Relaxed structures from a DFT study of N on Ge's site next to interstitial O in Ge (Fd-3m)

They can include metastable forms and reference structures, such as a clean host or a free molecule. Learned potentials proposed many of the starting structures, and made any amorphous part.

A periodic cell (Ge255NO, charge +1), relaxed in HSE06:
257
Lattice="-11.372 11.372 11.372 11.372 -11.372 11.372 11.372 11.372 -11.372" pbc="T T T"
Ge 9.946 12.789 -9.934
Ge 8.535 8.537 -8.53
Ge 7.109 7.112 -7.107
Ge 12.79 7.107 -7.106
Ge 9.959 9.961 -7.108
Ge 7.118 12.803 -7.108
Ge 14.211 5.687 -5.687
Ge 5.694 8.537 -5.691
Ge 11.374 8.534 -5.69
Ge 8.536 11.38 -5.69
Ge 5.69 14.217 -5.69
Ge 8.494 5.692 -5.65
Ge 12.792 4.265 -4.263
Ge 4.271 7.114 -4.271
Ge 9.953 7.11 -4.264
Ge 7.114 9.957 -4.268
Ge 4.266 12.797 -4.264
Ge 7.051 4.267 -4.207
Ge 8.542 8.54 -2.851
Ge 5.697 11.385 -2.851
Ge 8.519 2.853 -2.835
Ge 5.617 5.726 -2.767
Ge 11.373 5.689 -2.841
Ge 17.052 5.686 -2.848
Ge 2.883 8.46 -2.767
Ge 2.845 14.217 -2.841
Ge 2.783 2.913 -2.736
Ge 12.794 1.423 -1.418
Ge 7.056 1.478 -1.419
Ge 9.952 4.265 -1.419
Ge 15.633 4.262 -1.428
Ge 7.126 7.12 -1.428
Ge 12.796 7.116 -1.428
Ge 4.276 9.97 -1.428
Ge 9.957 9.957 -1.424
Ge 1.422 12.796 -1.419
Ge 7.113 12.801 -1.424
Ge 4.272 15.64 -1.428
Ge 4.081 4.479 -1.2
Ge 1.635 6.924 -1.199
Ge 8.495 0.034 0.006
Ge 14.212 -0.002 0.004
Ge 11.372 2.84 0.003
Ge 17.051 2.84 -0.004
Ge 5.627 2.921 0.039
Ge 8.531 5.686 -0.001
Ge 14.215 5.688 0
Ge 0.078 8.471 0.04
Ge 5.666 8.51 -0.037
Ge 11.376 8.532 -0.002
Ge 2.843 11.374 -0.001
Ge 8.513 11.357 -0.005
Ge -0.004 14.216 0.002
Ge 5.688 14.22 -0.002
Ge 2.845 17.058 0
O 1.062 3.911 0.062
N 2.974 5.819 0.082
Ge 4.163 7.007 1.255
Ge 7.108 -1.423 1.423
Ge 12.792 -1.423 1.426
Ge 4.267 1.415 1.411
Ge 9.953 1.417 1.427
Ge 15.635 1.419 1.423
Ge 7.125 4.265 1.437
Ge 12.797 4.252 1.422
Ge 18.47 4.264 1.42
Ge 1.866 4.71 1.384
Ge 9.955 7.104 1.415
Ge 7.081 9.925 1.423
Ge 1.421 9.969 1.438
Ge -1.426 12.797 1.427
Ge 4.26 12.799 1.415
Ge 9.939 12.783 1.423
Ge 1.409 15.641 1.421
Ge -1.424 18.479 1.423
Ge 1.421 21.313 1.421
Ge 8.534 -2.843 2.849
Ge 14.216 -2.844 2.847
Ge 0.017 0.008 2.839
Ge 5.686 -0.006 2.842
Ge 17.065 0.007 2.842
Ge -2.835 2.86 2.839
Ge 2.943 2.927 2.813
Ge 5.645 5.674 2.792
Ge 11.373 5.673 2.832
Ge 17.053 5.688 2.845
Ge 0.083 5.787 2.814
Ge 2.83 8.489 2.792
Ge 8.527 8.522 2.829
Ge 5.679 11.371 2.829
Ge 11.371 11.37 2.842
Ge 2.829 14.217 2.832
Ge 8.527 14.215 2.842
Ge 2.844 19.896 2.845
Ge 11.373 -0.009 2.854
Ge 8.539 2.834 2.853
Ge 14.214 2.828 2.856
Ge -0.01 11.383 2.854
Ge -2.853 14.217 2.854
Ge -0.015 17.058 2.856
Ge 1.432 1.495 4.207
Ge -1.349 4.275 4.207
Ge 7.075 7.116 4.225
Ge 12.796 7.088 4.246
Ge 4.272 9.918 4.225
Ge 4.245 15.64 4.245
Ge 7.13 -4.263 4.287
Ge 12.796 -4.269 4.272
Ge 4.266 -1.422 4.263
Ge 9.956 -1.432 4.28
Ge 15.64 -1.419 4.265
Ge 7.11 1.415 4.266
Ge 12.795 1.398 4.288
Ge 4.314 4.278 4.31
Ge 9.956 4.259 4.267
Ge 15.636 4.262 4.266
Ge -4.266 7.109 4.263
Ge 1.433 7.158 4.311
Ge 9.946 9.942 4.25
Ge -1.429 9.953 4.266
Ge -4.276 12.8 4.28
Ge 1.416 12.799 4.267
Ge 7.098 12.789 4.25
Ge -1.446 15.639 4.288
Ge 2.849 0.039 5.647
Ge -2.805 5.693 5.647
Ge 11.364 8.496 5.649
Ge 5.652 14.207 5.649
Ge 8.563 -5.688 5.722
Ge 14.21 -5.69 5.7
Ge 11.379 -2.861 5.708
Ge 5.691 -2.843 5.691
Ge 8.532 -0.007 5.69
Ge 14.22 -0.035 5.722
Ge 5.715 2.836 5.713
Ge 11.376 2.836 5.693
Ge 0.015 2.859 5.679
Ge 2.851 5.695 5.697
Ge 8.505 5.679 5.659
Ge 14.215 5.683 5.685
Ge -5.686 8.535 5.691
Ge 5.68 8.523 5.68
Ge -0.008 8.56 5.714
Ge 2.835 11.349 5.659
Ge -2.851 11.376 5.69
Ge 8.514 11.357 5.662
Ge -5.704 14.223 5.708
Ge -0.007 14.219 5.693
Ge 4.261 -4.261 7.106
Ge 1.423 -1.395 7.082
Ge 7.118 -1.428 7.115
Ge -1.414 1.43 7.098
Ge 4.269 1.421 7.11
Ge 9.955 1.412 7.112
Ge -4.239 4.267 7.082
Ge 1.429 4.272 7.113
Ge 7.122 4.263 7.122
Ge 12.794 4.263 7.109
Ge -7.104 7.104 7.105
Ge -1.422 7.113 7.11
Ge 4.268 7.111 7.118
Ge 9.934 7.101 7.087
Ge 7.101 9.945 7.1
Ge 12.795 9.9 7.055
Ge -4.272 9.961 7.115
Ge 1.419 9.966 7.122
Ge -1.432 12.798 7.112
Ge 4.257 12.777 7.087
Ge 9.93 12.774 7.079
Ge 7.056 15.639 7.055
Ge 10.013 -4.28 7.183
Ge 12.796 -1.478 7.166
Ge -7.123 12.857 7.183
Ge 11.342 11.281 8.44
Ge 8.437 14.185 8.439
Ge 8.542 -2.855 8.541
Ge 2.842 -2.826 8.514
Ge 0.005 0.009 8.522
Ge 5.692 -0.006 8.532
Ge 11.382 -0.01 8.537
Ge -2.834 2.849 8.522
Ge 2.847 2.843 8.532
Ge 8.541 2.836 8.539
Ge -5.67 5.685 8.514
Ge -0.001 5.691 8.532
Ge 5.686 5.68 8.534
Ge 11.362 5.684 8.52
Ge -2.849 8.536 8.532
Ge 2.836 8.53 8.534
Ge 8.514 8.514 8.52
Ge 14.214 8.524 8.524
Ge -5.698 11.386 8.541
Ge -0.008 11.385 8.539
Ge 5.67 11.358 8.52
Ge 2.841 14.206 8.52
Ge 11.441 -5.745 8.636
Ge 9.819 -7.146 9.85
Ge 4.264 -1.42 9.95
Ge 12.79 7.104 9.944
Ge 9.939 9.93 9.939
Ge 7.086 12.782 9.939
Ge 7.105 -4.267 9.953
Ge 10.006 -1.472 9.953
Ge 1.423 1.423 9.951
Ge 7.129 1.4 9.954
Ge -1.42 4.266 9.951
Ge 4.27 4.257 9.955
Ge 9.951 4.266 9.954
Ge -4.263 7.107 9.95
Ge 1.413 7.113 9.955
Ge 7.102 7.101 9.954
Ge -7.11 9.948 9.953
Ge 4.257 9.945 9.954
Ge -1.443 9.973 9.954
Ge 11.189 -8.711 11.094
Ge 8.52 -5.703 11.365
Ge 5.683 -2.843 11.372
Ge 2.844 0.002 11.373
Ge 8.563 -0.033 11.378
Ge -0.007 2.837 11.372
Ge 5.698 2.83 11.375
Ge -2.842 5.688 11.373
Ge 2.84 5.683 11.373
Ge 8.527 5.684 11.376
Ge -5.686 8.526 11.372
Ge -0.013 8.542 11.375
Ge 5.684 8.527 11.373
Ge 11.369 8.523 11.368
Ge -8.546 11.364 11.365
Ge 8.529 11.373 11.358
Ge 4.262 -4.257 12.799
Ge 9.944 -4.261 12.783
Ge 1.424 -1.42 12.794
Ge 7.105 -1.421 12.795
Ge 4.265 1.422 12.796
Ge -4.263 4.267 12.794
Ge 1.417 4.26 12.795
Ge 7.105 4.264 12.798
Ge -7.101 7.106 12.799
Ge -1.421 7.108 12.796
Ge 4.262 7.106 12.797
Ge 7.108 9.952 12.789
Ge 2.844 -2.83 14.227
Ge 8.522 -2.843 14.214
Ge 5.685 0.005 14.221
Ge 2.843 2.845 14.217
Ge -5.674 5.687 14.227
Ge 0.001 5.686 14.218
Ge 5.684 5.687 14.219
Ge 1.421 1.422 15.639
Ge -1.422 4.265 15.639
Ge 4.26 4.268 15.644
Ge 4.265 -1.398 15.659
Ge 2.841 0.034 17.094
Ge -0.009 2.835 17.055
Ge 1.41 4.254 18.485
Ge 1.383 1.291 21.223

A periodic cell (Ge255NO, net moment 1 μB), relaxed in HSE06:
257
Lattice="-11.372 11.372 11.372 11.372 -11.372 11.372 11.372 11.372 -11.372" pbc="T T T"
Ge 8.535 8.543 -8.527
Ge 7.11 7.117 -7.103
Ge 12.791 7.112 -7.106
Ge 9.963 9.969 -7.109
Ge 7.12 12.803 -7.109
Ge 14.213 5.692 -5.684
Ge 5.682 8.527 -5.672
Ge 11.371 8.538 -5.686
Ge 8.534 11.378 -5.686
Ge 5.689 14.217 -5.689
Ge 12.792 4.274 -4.258
Ge 9.947 7.114 -4.263
Ge 7.108 9.956 -4.263
Ge 4.266 12.796 -4.263
Ge 4.262 18.476 -4.264
Ge 4.276 7.09 -4.242
Ge 5.691 5.647 -2.852
Ge 14.211 2.849 -2.837
Ge 11.369 5.693 -2.839
Ge 8.517 8.526 -2.839
Ge 5.693 11.387 -2.846
Ge 2.843 14.217 -2.842
Ge 2.876 8.428 -2.712
Ge 12.794 1.426 -1.411
Ge 4.253 4.239 -1.44
Ge 9.948 4.264 -1.419
Ge 15.636 4.268 -1.422
Ge 7.088 7.089 -1.432
Ge 12.793 7.12 -1.428
Ge 9.944 9.949 -1.425
Ge 4.274 9.973 -1.422
Ge 1.422 12.795 -1.419
Ge 7.113 12.8 -1.422
Ge 4.269 15.64 -1.426
Ge 1.614 6.981 -1.049
Ge 14.213 0 0.009
Ge 19.915 0.014 -0.01
Ge 5.697 2.839 -0.037
Ge 11.367 2.84 0.006
Ge 17.054 2.842 0
Ge 8.517 5.683 -0.004
Ge 14.211 5.686 -0.002
Ge 5.622 8.485 -0.022
Ge 11.368 8.531 -0.002
Ge 8.502 11.35 0.001
Ge 2.837 11.374 0.009
Ge 5.688 14.22 0
Ge 2.849 17.062 -0.002
O 1.072 3.975 0.073
Ge 0.024 8.528 0.05
N 2.661 6.168 0.404
Ge 4.045 7.109 1.339
Ge 7.106 -1.417 1.428
Ge 12.792 -1.422 1.432
Ge 18.488 -1.41 1.418
Ge -1.399 1.438 1.429
Ge 4.266 1.45 1.39
Ge 9.946 1.419 1.431
Ge 15.636 1.42 1.428
Ge 7.084 4.264 1.408
Ge 12.794 4.252 1.425
Ge 18.475 4.265 1.421
Ge 1.782 4.821 1.431
Ge 9.945 7.101 1.412
Ge 15.636 7.104 1.416
Ge 7.063 9.908 1.415
Ge 12.79 9.951 1.421
Ge 4.262 12.799 1.418
Ge 9.933 12.779 1.423
Ge 1.42 15.641 1.413
Ge -1.423 18.483 1.424
Ge 1.404 9.988 1.459
Ge 2.845 -2.841 2.846
Ge 0.024 0.019 2.839
Ge 5.672 0.015 2.832
Ge 17.064 0.004 2.848
Ge 8.513 2.848 2.839
Ge -2.83 2.86 2.84
Ge 2.923 2.99 2.777
Ge 5.593 5.697 2.76
Ge 11.365 5.672 2.831
Ge 17.053 5.684 2.843
Ge 8.518 8.521 2.828
Ge 14.212 8.521 2.835
Ge 5.68 11.372 2.834
Ge 11.367 11.372 2.843
Ge 2.835 14.221 2.833
Ge 0.004 17.062 2.839
Ge 8.533 -2.839 2.855
Ge 14.215 -2.844 2.854
Ge 11.37 -0.006 2.859
Ge 14.212 2.826 2.861
Ge 0.017 5.783 2.868
Ge 2.823 8.582 2.883
Ge -0.017 11.404 2.863
Ge 1.447 1.52 4.186
Ge -1.386 4.28 4.246
Ge 7.053 7.107 4.206
Ge 12.791 7.086 4.243
Ge 9.94 9.94 4.249
Ge 4.248 15.644 4.25
Ge 7.138 -4.262 4.298
Ge 12.8 -4.271 4.281
Ge 4.267 -1.412 4.26
Ge 9.96 -1.434 4.29
Ge 15.641 -1.423 4.274
Ge 7.104 1.42 4.264
Ge 12.795 1.393 4.297
Ge 4.308 4.286 4.306
Ge 9.942 4.258 4.26
Ge 15.634 4.262 4.266
Ge 1.414 7.171 4.32
Ge -1.429 9.957 4.269
Ge 4.27 9.975 4.283
Ge 1.421 12.811 4.274
Ge 7.101 12.792 4.251
Ge -1.417 15.64 4.26
Ge 2.845 0.052 5.639
Ge 11.359 8.496 5.65
Ge 8.578 -5.68 5.738
Ge 14.214 -5.694 5.709
Ge 11.384 -2.863 5.721
Ge 5.691 -2.836 5.69
Ge 8.53 -0.003 5.689
Ge 14.216 -0.045 5.736
Ge 5.708 2.843 5.709
Ge 11.367 2.838 5.689
Ge 0.015 2.858 5.677
Ge -2.828 5.691 5.672
Ge 2.844 5.704 5.695
Ge 8.492 5.684 5.651
Ge 14.211 5.682 5.685
Ge 5.681 8.528 5.681
Ge -0.014 8.565 5.728
Ge -2.848 11.375 5.689
Ge 2.837 11.386 5.697
Ge 8.517 11.361 5.667
Ge 0.001 14.226 5.692
Ge 5.658 14.213 5.655
Ge -2.836 17.062 5.679
Ge 12.801 -7.123 7.138
Ge 4.263 -4.255 7.106
Ge 1.424 -1.387 7.078
Ge 7.122 -1.43 7.117
Ge -1.413 1.43 7.098
Ge 4.269 1.423 7.108
Ge 9.957 1.41 7.113
Ge -4.253 4.267 7.098
Ge 1.429 4.272 7.111
Ge 7.12 4.264 7.119
Ge 12.789 4.263 7.107
Ge -1.424 7.109 7.118
Ge 4.268 7.114 7.116
Ge 9.926 7.1 7.082
Ge -4.262 9.942 7.107
Ge 7.104 9.946 7.102
Ge 12.792 9.901 7.054
Ge 1.424 9.97 7.131
Ge -1.414 12.791 7.105
Ge 4.261 12.803 7.112
Ge 9.935 12.778 7.084
Ge -4.249 15.62 7.092
Ge 7.065 15.643 7.06
Ge 10.046 -4.294 7.212
Ge 12.811 -1.501 7.192
Ge 11.348 11.289 8.449
Ge 8.449 14.194 8.448
Ge 5.683 -5.682 8.526
Ge 8.552 -2.854 8.542
Ge 2.839 -2.822 8.512
Ge -0.003 0.004 8.525
Ge 5.692 -0.004 8.531
Ge 11.382 -0.014 8.539
Ge -2.835 2.848 8.525
Ge 2.844 2.842 8.531
Ge 8.54 2.838 8.537
Ge -5.678 5.687 8.523
Ge 0.003 5.687 8.534
Ge 5.685 5.681 8.533
Ge 11.359 5.687 8.517
Ge -2.844 8.527 8.537
Ge 2.842 8.53 8.538
Ge 8.516 8.517 8.523
Ge 14.212 8.526 8.525
Ge -5.681 11.362 8.525
Ge 0.001 11.381 8.544
Ge 5.675 11.364 8.526
Ge -2.833 14.21 8.523
Ge 11.495 -5.725 8.7
Ge 9.834 -7.132 9.854
Ge 4.263 -1.418 9.949
Ge 12.788 7.107 9.945
Ge 9.942 9.934 9.939
Ge -4.248 12.78 9.934
Ge 7.094 12.788 9.942
Ge 7.111 -4.266 9.953
Ge 9.976 -1.44 9.963
Ge 1.418 1.422 9.951
Ge 7.116 1.415 9.954
Ge -1.42 4.266 9.954
Ge 4.266 4.259 9.955
Ge 9.95 4.268 9.954
Ge -4.265 7.107 9.956
Ge 1.424 7.105 9.956
Ge 7.101 7.104 9.954
Ge -7.106 9.949 9.952
Ge -1.416 9.945 9.956
Ge 4.26 9.95 9.958
Ge 11.236 -8.671 11.095
Ge 8.527 -5.695 11.372
Ge 5.683 -2.844 11.367
Ge 2.841 0.002 11.372
Ge 8.542 -0.01 11.377
Ge -0.01 2.835 11.376
Ge 5.69 2.839 11.376
Ge 11.371 2.847 11.37
Ge -2.841 5.688 11.377
Ge 2.844 5.681 11.377
Ge 8.527 5.688 11.376
Ge -5.684 8.529 11.377
Ge 0.004 8.525 11.379
Ge 5.688 8.533 11.376
Ge 11.37 8.528 11.37
Ge -8.538 11.371 11.363
Ge -2.836 11.365 11.376
Ge 9.93 -4.242 12.803
Ge 7.099 -1.417 12.79
Ge 4.259 1.425 12.796
Ge 9.943 1.435 12.795
Ge -4.263 4.268 12.799
Ge 1.414 4.261 12.798
Ge 7.102 4.27 12.798
Ge -7.099 7.109 12.804
Ge -1.421 7.109 12.802
Ge 4.263 7.111 12.799
Ge -9.947 9.949 12.79
Ge 8.506 -2.834 14.222
Ge 5.681 0.001 14.21
Ge -2.842 2.846 14.219
Ge 2.84 2.846 14.22
Ge 8.524 2.851 14.216
Ge -5.668 5.692 14.234
Ge 0.002 5.688 14.225
Ge 5.684 5.692 14.222
Ge 7.1 -4.267 15.639
Ge 4.266 -1.432 15.625
Ge 1.418 1.422 15.641
Ge 7.107 1.419 15.631
Ge -1.418 4.266 15.647
Ge 4.262 4.267 15.645
Ge 2.843 -0.015 17.042
Ge 5.681 -2.847 17.059
Ge -0.001 2.846 17.07
Ge 5.687 2.835 17.052
Ge 4.274 1.4 18.466
Ge 2.846 2.802 19.892
Ge 1.409 1.302 21.211

A periodic cell (Ge255NO, charge -1), relaxed in HSE06:
257
Lattice="-11.372 11.372 11.372 11.372 -11.372 11.372 11.372 11.372 -11.372" pbc="T T T"
Ge 8.534 8.542 -8.527
Ge 7.111 7.116 -7.1
Ge 12.792 7.115 -7.108
Ge 9.963 9.971 -7.111
Ge 7.119 12.802 -7.109
Ge 14.211 5.693 -5.685
Ge 5.676 8.515 -5.663
Ge 11.369 8.538 -5.687
Ge 8.531 11.375 -5.684
Ge 5.687 14.215 -5.687
Ge 12.79 4.276 -4.258
Ge 9.944 7.114 -4.265
Ge 7.107 9.949 -4.263
Ge 4.264 12.792 -4.262
Ge 4.305 7.057 -4.219
Ge 2.941 2.85 -2.811
Ge 14.209 2.854 -2.833
Ge 5.665 5.554 -2.823
Ge 11.363 5.692 -2.838
Ge 8.506 8.515 -2.834
Ge 5.69 11.38 -2.845
Ge 11.366 11.373 -2.845
Ge 2.841 14.215 -2.842
Ge 2.882 8.403 -2.706
Ge 7.066 7.057 -1.459
Ge 12.791 1.431 -1.407
Ge 9.939 4.264 -1.421
Ge 15.635 4.272 -1.42
Ge 12.79 7.119 -1.43
Ge 9.937 9.943 -1.426
Ge 4.27 9.964 -1.421
Ge 1.422 12.791 -1.419
Ge 7.11 12.795 -1.422
Ge 4.266 15.639 -1.424
Ge 4.083 4.436 -1.277
Ge 1.592 6.987 -1.027
Ge 5.653 2.888 -0.135
Ge 2.838 0.014 -0.009
Ge 14.212 0.001 0.01
Ge 19.916 0.018 -0.009
Ge 11.362 2.844 0.007
Ge 17.053 2.842 0
Ge 8.503 5.682 -0.006
Ge 14.209 5.687 -0.001
Ge 0.008 8.539 0.049
Ge 5.612 8.462 -0.03
Ge 11.364 8.529 -0.001
Ge 8.496 11.343 0.002
Ge 2.835 11.37 0.009
Ge 5.688 14.219 0.001
Ge 2.849 17.065 -0.004
Ge 0 19.905 -0.002
O 0.973 4.072 0.105
N 2.477 6.341 0.579
Ge 1.429 -1.415 1.413
Ge 7.107 -1.41 1.426
Ge 12.792 -1.423 1.434
Ge 18.489 -1.408 1.418
Ge -1.395 1.446 1.423
Ge 9.941 1.419 1.43
Ge 15.636 1.42 1.43
Ge 4.293 1.477 1.355
Ge 7.059 4.24 1.375
Ge 12.791 4.253 1.426
Ge 18.475 4.265 1.42
Ge 4.017 7.131 1.368
Ge 9.938 7.096 1.407
Ge 15.635 7.104 1.415
Ge 7.052 9.894 1.408
Ge 12.788 9.95 1.42
Ge 4.262 12.796 1.417
Ge 9.93 12.775 1.423
Ge 1.422 15.642 1.408
Ge -1.421 18.486 1.422
Ge 1.733 4.853 1.475
Ge 1.399 9.986 1.462
Ge 5.587 5.689 2.742
Ge 2.844 -2.836 2.844
Ge 0.024 0.022 2.837
Ge 5.667 0.03 2.819
Ge -2.831 2.861 2.841
Ge 8.501 2.855 2.826
Ge 2.919 2.993 2.752
Ge 11.361 5.675 2.832
Ge 17.052 5.683 2.843
Ge 8.515 8.518 2.826
Ge 14.212 8.521 2.834
Ge 5.681 11.368 2.835
Ge 11.367 11.372 2.845
Ge 2.835 14.22 2.83
Ge 0.008 17.062 2.834
Ge 8.531 -2.836 2.853
Ge 14.214 -2.845 2.857
Ge 11.367 -0.005 2.858
Ge 17.062 0.002 2.851
Ge 14.209 2.825 2.862
Ge -0.011 5.791 2.916
Ge 2.822 8.605 2.91
Ge -0.018 11.406 2.863
Ge 1.45 1.527 4.177
Ge 7.044 7.1 4.196
Ge 12.788 7.09 4.245
Ge 9.937 9.939 4.247
Ge 4.246 15.645 4.247
Ge 7.139 -4.261 4.296
Ge 12.805 -4.275 4.287
Ge 4.269 -1.403 4.252
Ge 9.961 -1.434 4.291
Ge 15.643 -1.429 4.28
Ge 7.103 1.423 4.259
Ge 12.794 1.39 4.299
Ge -1.406 4.28 4.269
Ge 4.299 4.287 4.294
Ge 9.935 4.257 4.253
Ge 15.633 4.262 4.267
Ge 1.41 7.185 4.336
Ge -1.432 9.959 4.27
Ge 4.27 9.992 4.302
Ge 1.421 12.813 4.274
Ge 7.102 12.791 4.25
Ge -1.411 15.644 4.254
Ge 2.842 0.056 5.634
Ge 8.488 5.687 5.646
Ge 8.58 -5.678 5.738
Ge 14.216 -5.694 5.723
Ge 11.385 -2.865 5.722
Ge 5.689 -2.831 5.685
Ge 14.214 -0.051 5.74
Ge 8.527 -0.001 5.686
Ge 5.702 2.846 5.701
Ge 11.363 2.839 5.685
Ge 0.014 2.855 5.677
Ge -2.842 5.692 5.686
Ge 2.843 5.705 5.694
Ge 14.21 5.684 5.686
Ge 5.683 8.528 5.68
Ge 11.361 8.504 5.655
Ge -0.019 8.574 5.739
Ge -2.849 11.376 5.689
Ge 2.835 11.398 5.709
Ge 8.52 11.363 5.669
Ge -5.678 14.204 5.684
Ge 0.001 14.227 5.69
Ge 5.656 14.213 5.651
Ge -2.83 17.056 5.673
Ge 4.263 -4.252 7.104
Ge 1.423 -1.385 7.075
Ge 7.122 -1.43 7.115
Ge -1.413 1.428 7.099
Ge 4.268 1.424 7.104
Ge 9.958 1.408 7.112
Ge -4.263 4.266 7.108
Ge 1.428 4.272 7.11
Ge 7.117 4.264 7.114
Ge 12.786 4.262 7.106
Ge -1.428 7.11 7.123
Ge 4.269 7.113 7.116
Ge 9.924 7.102 7.08
Ge 15.631 7.107 7.109
Ge -4.264 9.943 7.108
Ge 7.105 9.946 7.102
Ge 12.791 9.914 7.06
Ge 1.424 9.976 7.139
Ge -1.412 12.793 7.106
Ge 4.261 12.811 7.119
Ge 9.94 12.78 7.084
Ge -4.243 15.629 7.087
Ge 7.062 15.644 7.055
Ge 12.832 -7.147 7.159
Ge 10.052 -4.3 7.215
Ge 12.817 -1.515 7.2
Ge 8.444 14.194 8.441
Ge 5.683 -5.681 8.524
Ge 8.553 -2.855 8.54
Ge 2.837 -2.821 8.511
Ge 5.691 -0.004 8.528
Ge 11.382 -0.02 8.538
Ge -2.837 2.846 8.527
Ge 2.844 2.842 8.531
Ge 8.538 2.838 8.533
Ge -5.684 5.689 8.529
Ge 0.002 5.686 8.535
Ge 5.687 5.683 8.533
Ge 11.358 5.689 8.516
Ge -2.846 8.529 8.539
Ge 2.843 8.529 8.538
Ge 8.522 8.524 8.525
Ge 11.363 11.316 8.467
Ge -5.676 11.369 8.519
Ge 0 11.384 8.549
Ge 5.675 11.364 8.526
Ge -2.836 14.205 8.516
Ge 11.505 -5.734 8.699
Ge 9.831 -7.136 9.843
Ge 4.262 -1.419 9.948
Ge 12.788 7.111 9.943
Ge 9.95 9.944 9.939
Ge -7.105 9.96 9.95
Ge -4.254 12.788 9.942
Ge 7.094 12.789 9.941
Ge 7.115 -4.268 9.953
Ge 9.963 -1.431 9.966
Ge 1.416 1.421 9.951
Ge 7.11 1.42 9.953
Ge -1.421 4.265 9.955
Ge 4.265 4.261 9.955
Ge 9.949 4.269 9.951
Ge -4.267 7.11 9.959
Ge 1.425 7.103 9.957
Ge 7.104 7.107 9.953
Ge -1.416 9.946 9.96
Ge 4.259 9.95 9.958
Ge 11.244 -8.658 11.092
Ge 8.532 -5.698 11.372
Ge 5.684 -2.846 11.365
Ge 2.84 0.001 11.373
Ge 8.534 -0.003 11.376
Ge -0.011 2.833 11.377
Ge 5.688 2.842 11.377
Ge 11.371 2.846 11.367
Ge -2.842 5.689 11.378
Ge 2.844 5.681 11.379
Ge 8.527 5.689 11.376
Ge -5.686 8.536 11.376
Ge 0.005 8.524 11.379
Ge 5.688 8.534 11.377
Ge -2.839 11.369 11.368
Ge 9.93 -4.243 12.81
Ge 7.096 -1.416 12.789
Ge 4.257 1.426 12.798
Ge 9.942 1.436 12.794
Ge -4.262 4.267 12.8
Ge 1.414 4.259 12.801
Ge 7.102 4.272 12.8
Ge -7.099 7.113 12.802
Ge -1.42 7.109 12.804
Ge 4.264 7.11 12.802
Ge 8.504 -2.834 14.223
Ge 5.681 0 14.211
Ge -2.839 2.848 14.222
Ge 2.841 2.847 14.225
Ge 8.525 2.851 14.216
Ge -5.669 5.694 14.232
Ge 0.004 5.689 14.228
Ge 5.683 5.691 14.227
Ge 7.096 -4.266 15.641
Ge 4.261 -1.431 15.624
Ge 1.418 1.421 15.645
Ge 7.105 1.421 15.629
Ge -1.412 4.264 15.652
Ge 4.263 4.267 15.654
Ge 2.85 -0.012 17.044
Ge 5.68 -2.845 17.059
Ge 0.011 2.852 17.079
Ge 4.267 1.407 18.469
Ge 2.84 -2.838 19.899
Ge 1.448 1.345 21.2
